Relaxed crystal structures

CN (Pnnm), relaxed in HSE06:
{"group": "Pnnm", "cell": {"a": 3.912, "b": 5.262, "c": 2.357}, "sites": [["C", "4g", 0.0477, 0.1462, 0], ["N", "4g", 0.2585, 0.6928, 0]]}

C6N16 (P63/m), relaxed in HSE06:
{"group": "P6_3/m", "cell": {"a": 10.734, "c": 6.56}, "sites": [["C", "6h", 0.0723, 0.4496, 0.25], ["C", "6h", 0.2166, 0.6896, 0.25], ["N", "2c", "1/3", "2/3", 0.25], ["N", "6h", 0.0843, 0.5787, 0.25], ["N", "6h", 0.1772, 0.4178, 0.25], ["N", "6h", 0.2113, 0.1105, 0.25], ["N", "6h", 0.2976, 0.082, 0.25], ["N", "6h", 0.4059, 0.068, 0.25]]}

Al4C3 (P63mc), relaxed in HSE06:
{"group": "P6_3mc", "cell": {"a": 3.33, "c": 16.654}, "sites": [["C", "2b", "1/3", "2/3", 0], ["Al", "2a", 0, 0, 0.0586], ["C", "2a", 0, 0, 0.1738], ["Al", "2b", "1/3", "2/3", 0.1933], ["Al", "2a", 0, 0, 0.3023], ["C", "2b", "1/3", "2/3", 0.3243], ["Al", "2b", "1/3", "2/3", 0.4393]]}

C5N4 (I-43m), relaxed in HSE06:
{"group": "I-43m", "cell": {"a": 6.894}, "sites": [["C", "2a", 0, 0, 0], ["C", "8c", 0.1238, 0.1238, 0.1238], ["N", "8c", 0.2196, 0.2196, 0.2196]]}

C4N6 (Cmce), relaxed in HSE06:
{"group": "Cmce", "cell": {"a": 7.939, "b": 9.788, "c": 9.38}, "sites": [["C", "8f", 0, 0.097, 0.0859], ["C", "8f", 0, 0.209, 0.1846], ["N", "8f", 0, 0.2016, 0.7635], ["N", "16g", 0.1501, 0.0505, 0.0447]]}

C6N4 (P42/mnm), relaxed in HSE06:
{"group": "P4_2/mnm", "cell": {"a": 7.299, "c": 7.947}, "sites": [["C", "4e", 0, 0, 0.0853], ["C", "8j", 0.1179, 0.1179, 0.1779], ["N", "8j", 0.2136, 0.2136, 0.2517]]}
